Relaxed structures from a DFT study of N on O's site next to interstitial H in SnO2 (P42/mnm)

They can include metastable forms, forms that only their symmetry keeps from distorting, and reference structures, such as a clean host or a free molecule. Many lattices were held, and may come from another functional. Learned potentials proposed many of the starting structures, and made any amorphous part.

A supercell with the defect (1 H, 1 N, 79 O and 40 Sn atoms, charge +1, net moment 1 μB), relaxed in HSE06:
121
Lattice="9.5191 -4.7596 -6.4013 -4.7596 -9.5191 6.4013 -9.5191 4.7596 -6.4013" pbc="T T T"
H 0.182 -1.91 -11.201
O 0.813 -1.157 -11.203
O 1.497 -3.318 -9.619
O -1.458 -1.455 -9.623
O -3.311 1.465 -9.596
O -3.853 -5.699 -8
O -0.897 -3.829 -8.009
O 3.849 -3.84 -8.018
Sn -2.366 -2.395 -8.002
Sn 2.387 -2.384 -8.006
O -3.819 -0.938 -8.023
O 0.91 -0.924 -8.004
O -5.67 0.919 -7.986
O -3.29 -8.094 -6.382
O -1.465 -6.206 -6.408
O 3.304 -6.209 -6.404
Sn -4.763 -4.758 -6.403
Sn 0.014 -4.762 -6.404
Sn 4.75 -4.749 -6.404
O -3.289 -3.319 -6.406
O 1.467 -3.302 -6.406
O 6.208 -3.295 -6.407
O -6.206 -1.466 -6.4
O -1.449 -1.466 -6.404
Sn -4.717 -0.047 -6.416
Sn 0 -0.002 -6.381
O -8.023 1.441 -6.384
O -3.308 1.453 -6.401
N -5.676 -8.58 -4.801
O -0.923 -8.583 -4.801
O 3.853 -8.581 -4.801
Sn 7.073 -7.159 -4.801
Sn -7.192 -7.084 -4.801
Sn -2.365 -7.118 -4.801
Sn 2.389 -7.133 -4.801
O -3.857 -5.705 -4.801
O 0.924 -5.686 -4.801
O 5.676 -5.671 -4.801
O -5.68 -3.841 -4.801
O -0.907 -3.846 -4.801
O 3.841 -3.825 -4.801
Sn -7.136 -2.386 -4.801
Sn -2.362 -2.402 -4.801
Sn 2.386 -2.377 -4.801
O -3.808 -0.953 -4.801
O -8.597 -0.924 -4.801
O 0.926 -0.927 -4.801
O -5.608 0.863 -4.801
Sn -6.988 2.288 -4.801
O -1.468 -10.958 -3.215
Sn 0.004 -9.5 -3.204
Sn 4.746 -9.529 -3.2
O -3.29 -8.094 -3.22
O 1.465 -8.058 -3.204
O 6.225 -8.086 -3.194
O -6.235 -6.202 -3.191
O -1.465 -6.206 -3.194
O 3.304 -6.209 -3.199
Sn -4.763 -4.758 -3.199
Sn 0.014 -4.762 -3.199
Sn -9.541 -4.736 -3.195
Sn 4.75 -4.749 -3.198
O -8.065 -3.298 -3.2
O -3.289 -3.319 -3.197
O 1.467 -3.302 -3.197
O -6.205 -1.466 -3.202
O -1.449 -1.466 -3.199
O -10.986 -1.435 -3.207
Sn -9.505 -0.005 -3.201
Sn -4.717 -0.047 -3.187
Sn 0 -0.002 -3.221
O -3.308 1.452 -3.201
Sn -4.805 -9.47 -3.116
Sn 2.353 -11.877 -1.608
O 0.9 -10.429 -1.601
O -0.93 -8.58 -1.609
O 3.842 -8.593 -1.603
Sn -7.167 -7.117 -1.593
Sn -2.383 -7.131 -1.598
Sn 2.385 -7.14 -1.6
O -8.62 -5.67 -1.6
O -3.853 -5.699 -1.603
O 0.927 -5.686 -1.599
O -10.45 -3.821 -1.592
O -5.677 -3.834 -1.598
O -0.897 -3.829 -1.594
Sn -11.902 -2.371 -1.603
Sn -7.134 -2.381 -1.601
Sn -2.366 -2.395 -1.601
Sn 2.386 -2.384 -1.596
O -8.592 -0.926 -1.602
O -3.819 -0.938 -1.579
O 0.909 -0.924 -1.599
O -5.702 -8.572 -1.545
O -1.466 -10.966 -0.008
O 3.284 -10.961 -0.01
Sn -0.021 -9.495 -0.006
O -3.299 -8.064 -0.003
O 1.454 -8.058 -0.001
O -10.987 -6.199 0.014
O -6.243 -6.202 0.007
O -1.466 -6.194 0.006
Sn -4.774 -4.769 -0.001
Sn 0.014 -4.764 0
Sn -9.516 -4.741 0.003
O -8.054 -3.299 0.002
O -3.294 -3.327 -0.007
O -1.458 -1.456 0.02
O 0.889 -10.418 1.6
O -5.684 -8.592 1.6
O -0.934 -8.581 1.6
Sn -7.152 -7.143 1.6
Sn -2.389 -7.131 1.6
O -8.619 -5.69 1.6
O -3.85 -5.686 1.6
O -0.851 -3.74 1.6
O -1.466 -10.966 3.209
O -3.299 -8.065 3.203
O -6.243 -6.202 3.194
O -5.702 -8.572 4.745
Sn -4.805 -9.47 6.317
